Relaxed surfaces of Mo6Te6AsBr (R-3)

Miller indices refer to the conventional cell with roughly a = 10.0 Å, c = 24.1 Å. A slab's termination, or an adsorbate's site, needn't be the most stable one. Unless it was free, the lattice is the bulk crystal's, which may come from another functional.

A (01-12) slab (2 As, 2 Br, 12 Mo and 12 Te atoms), relaxed in RPBE:
28
Lattice="10.1568 0 0 0 10.3927 0 0 0 20.1775" pbc="T T F"
Te 9.626 6.906 7.165
Te 4.497 1.764 7.364
Br 2.687 5.145 8.053
Te 7.687 3.734 8.239
Mo 0.157 4.486 8.274
As 7.88 0.039 8.398
Te 2.647 9.004 8.382
Mo 5.36 9.771 8.383
Te 0.857 1.945 9.057
Te 5.908 7.174 9.312
Mo 1.082 6.735 9.442
Mo 6.179 1.591 9.565
Mo 8.604 6.085 9.633
Mo 3.547 0.899 9.772
Mo 1.77 4.297 10.405
Mo 6.87 9.504 10.544
Mo 9.294 3.605 10.612
Mo 4.235 8.854 10.736
Te 9.566 8.416 10.865
Te 4.46 3.251 11.121
As 7.594 5.158 11.78
Mo 10.114 5.818 11.794
Te 2.67 6.585 11.796
Mo 5.16 0.71 11.903
Te 7.787 1.463 11.939
Br 2.63 0.052 12.125
Te 0.82 3.432 12.814
Te 5.848 8.683 13.013

A (01-12) slab with H added as an adsorbate (2 As, 2 Br, 1 H, 12 Mo and 12 Te atoms), relaxed in RPBE with the first 14 atoms held:
29
Lattice="10.1568 0 0 0 10.3927 0 0 0 20.1775" pbc="T T F"
Te 9.626 6.906 5.915
Te 4.497 1.764 6.114
Br 2.687 5.145 6.803
Te 7.687 3.734 6.989
Mo 0.157 4.486 7.024
As 7.88 0.039 7.148
Te 2.647 9.004 7.132
Mo 5.36 9.771 7.133
Te 0.857 1.945 7.807
Te 5.908 7.174 8.062
Mo 1.082 6.735 8.192
Mo 6.179 1.591 8.315
Mo 8.604 6.085 8.383
Mo 3.547 0.899 8.522
Mo 1.75 4.287 9.165
Mo 6.875 9.509 9.295
Mo 9.316 3.622 9.353
Mo 4.235 8.85 9.475
Te 9.554 8.404 9.678
Te 4.427 3.23 9.883
Te 2.694 6.566 10.546
As 7.591 5.156 10.588
Mo 0.025 5.859 10.568
Mo 5.161 0.693 10.658
Te 7.78 1.46 10.68
Br 2.624 0.04 10.866
Te 0.768 3.467 11.616
H 8.632 5.806 11.717
Te 5.843 8.655 11.749

A (01-12) slab with H added as an adsorbate (2 As, 2 Br, 1 H, 12 Mo and 12 Te atoms), relaxed in RPBE with the first 14 atoms held:
29
Lattice="10.1568 0 0 0 10.3927 0 0 0 20.1775" pbc="T T F"
Te 9.626 6.906 5.915
Te 4.497 1.764 6.114
Br 2.687 5.145 6.803
Te 7.687 3.734 6.989
Mo 0.157 4.486 7.024
As 7.88 0.039 7.148
Te 2.647 9.004 7.132
Mo 5.36 9.771 7.133
Te 0.857 1.945 7.807
Te 5.908 7.174 8.062
Mo 1.082 6.735 8.192
Mo 6.179 1.591 8.315
Mo 8.604 6.085 8.383
Mo 3.547 0.899 8.522
Mo 1.772 4.289 9.152
Mo 9.326 3.579 9.348
Mo 6.878 9.503 9.299
Mo 4.248 8.866 9.483
Te 9.58 8.427 9.612
Te 4.445 3.243 9.849
Te 2.734 6.562 10.528
As 7.807 5.203 10.587
Mo 0.073 5.858 10.585
Mo 5.166 0.713 10.65
Te 7.799 1.46 10.683
Br 2.636 0.047 10.876
H 6.611 5.129 11.521
Te 0.839 3.437 11.585
Te 5.864 8.697 11.771
